Relaxed crystal structures

Y2Zr5O10N2 (P-1), relaxed in r2SCAN:
{"group": "P-1", "cell": {"a": 6.545, "b": 6.144, "c": 6.291, "alpha": 99.27, "beta": 100.66, "gamma": 98.08}, "sites": [["Zr", "1a", 0, 0, 0], ["Zr", "2i", 0.606, 0.278, 0.1221], ["Y", "2i", 0.1367, 0.6088, 0.3032], ["Zr", "2i", 0.3266, 0.1547, 0.6115], ["O", "2i", -0.0779, 0.3162, 0.0651], ["O", "2i", 0.1123, -0.0265, 0.3283], ["N", "2i", 0.3171, 0.0763, -0.0764], ["O", "2i", 0.5672, 0.1819, 0.4227], ["O", "2i", 0.429, 0.5762, 0.175], ["O", "2i", 0.1855, 0.4298, 0.5984]]}

Y2Zr4O11 (Cm), relaxed in r2SCAN:
{"group": "Cm", "cell": {"a": 6.351, "b": 10.941, "c": 6.334, "beta": 109.36}, "sites": [["Zr", "2a", 0.99, 0, 0.97], ["Zr", "2a", 0.5252, 0, 0.5047], ["Zr", "4b", 0.9777, 0.1865, 0.5011], ["Y", "4b", -0.0096, 0.3366, 0.0026], ["O", "2a", 0.3335, 0, 0.147], ["O", "2a", 0.8971, 0, 0.6043], ["O", "2a", 0.6301, 0, 0.8548], ["O", "4b", 0.9093, 0.1409, 0.1629], ["O", "4b", 0.3296, 0.1453, 0.5741], ["O", "4b", 0.1248, 0.3362, 0.3881], ["O", "4b", 0.6059, 0.3222, 0.856]]}

Y2Zr4O11 (Cc), relaxed in r2SCAN:
{"group": "Cc", "cell": {"a": 6.329, "b": 10.978, "c": 12.134, "beta": 99.98}, "sites": [["Zr", "4a", 0.995, 0.9193, 0.985], ["Zr", "4a", 0.7105, 0.9147, 0.251], ["Zr", "4a", 0.2714, 0.1019, 0.2533], ["Zr", "4a", 0.2624, 0.7355, 0.2502], ["Y", "4a", 0.0019, 0.2457, 0.0014], ["Y", "4a", -0.008, 0.5841, 0.0018], ["O", "4a", 0.7461, 0.9173, 0.0826], ["O", "4a", 0.1694, 0.062, 0.0753], ["O", "4a", 0.1667, 0.7765, 0.0799], ["O", "4a", 0.0622, 0.2471, 0.1944], ["O", "4a", 0.065, 0.5836, 0.1945], ["O", "4a", 0.3842, 0.917, 0.2874], ["O", "4a", 0.9504, 0.065, 0.3012], ["O", "4a", 0.9476, 0.7709, 0.29], ["O", "4a", 0.3213, 0.908, 0.9284], ["O", "4a", 0.7879, 0.0843, 0.9287], ["O", "4a", 0.8161, 0.759, 0.9276]]}

Y2Zr4O11 (C2/m), relaxed in r2SCAN:
{"group": "C2/m", "cell": {"a": 6.328, "b": 10.935, "c": 12.758, "beta": 109.44}, "sites": [["Zr", "2a", 0, 0, 0], ["Zr", "2c", 0, 0, 0.5], ["Zr", "4i", 0.5432, 0, 0.2537], ["Zr", "8j", 0.9838, 0.1864, 0.2562], ["Y", "4g", 0, 0.3324, 0], ["Y", "4h", 0, 0.3381, 0.5], ["O", "4i", 0.354, 0, 0.0798], ["O", "8j", 0.9025, 0.1492, 0.0793], ["O", "8j", 0.1314, 0.3321, 0.1963], ["O", "4i", 0.9007, 0, 0.2923], ["O", "8j", 0.343, 0.1439, 0.2935], ["O", "4i", 0.6541, 0, 0.4314], ["O", "8j", 0.6007, 0.3309, 0.4278]]}
